Relaxed crystal structures

Hg3SnF6 (P-1), relaxed in r2SCAN+rVV10:
{"group": "P-1", "cell": {"a": 6.903, "b": 5.187, "c": 5.647, "alpha": 79.43, "beta": 60, "gamma": 80.41}, "sites": [["Sn", "1a", 0, 0, 0], ["Hg", "1h", 0.5, 0.5, 0.5], ["Hg", "2i", 0.3333, 0.3133, 0.2532], ["F", "2i", 0.2866, 1.0951, -0.0393], ["F", "2i", -0.0556, 0.359, 0.85], ["F", "2i", 0.8425, 0.1017, 0.3756]]}

InSnO3F (Amm2), relaxed in r2SCAN+rVV10:
{"group": "Amm2", "cell": {"a": 3.236, "b": 6.751, "c": 7.029}, "sites": [["Sn", "2a", 0, 0, 0], ["In", "2b", 0.5, 0, 0.5368], ["F", "2a", 0, 0, 0.3101], ["O", "2a", 0, 0, 0.7164], ["O", "4e", 0.5, 0.1897, 0.0156]]}

WO2F2 (Fmm2), relaxed in r2SCAN:
{"group": "Fmm2", "cell": {"a": 5.467, "b": 8.69, "c": 5.503}, "sites": [["W", "4a", 0, 0, 0], ["O", "8d", 0.2471, 0, 0.2026], ["F", "8c", 0, 0.2083, 0.9269]]}

NbOF2 (C2), relaxed in r2SCAN:
{"group": "C2", "cell": {"a": 9.823, "b": 3.861, "c": 5.967, "beta": 108.13}, "sites": [["Nb", "4c", 0.0001, 0.04, 0.2266], ["O", "4c", 0.0043, 0.5103, 0.2417], ["F", "4c", 0.1683, 0.0081, 0.0851], ["F", "4c", 0.1408, 0.0031, 0.5736]]}

SbOF3 (P-1), relaxed in r2SCAN+rVV10:
{"group": "P-1", "cell": {"a": 4.963, "b": 5.467, "c": 5.426, "alpha": 62.69, "beta": 92.48, "gamma": 94.93}, "sites": [["Sb", "1a", 0, 0, 0], ["Sb", "1e", 0.5, 0.5, 0], ["O", "2i", 0.1975, 0.3499, 0.8703], ["F", "2i", 0.6949, 0.1469, 0.1257], ["F", "2i", 0.1661, 0.8697, 0.3483], ["F", "2i", 0.3454, 0.3632, 0.3502]]}
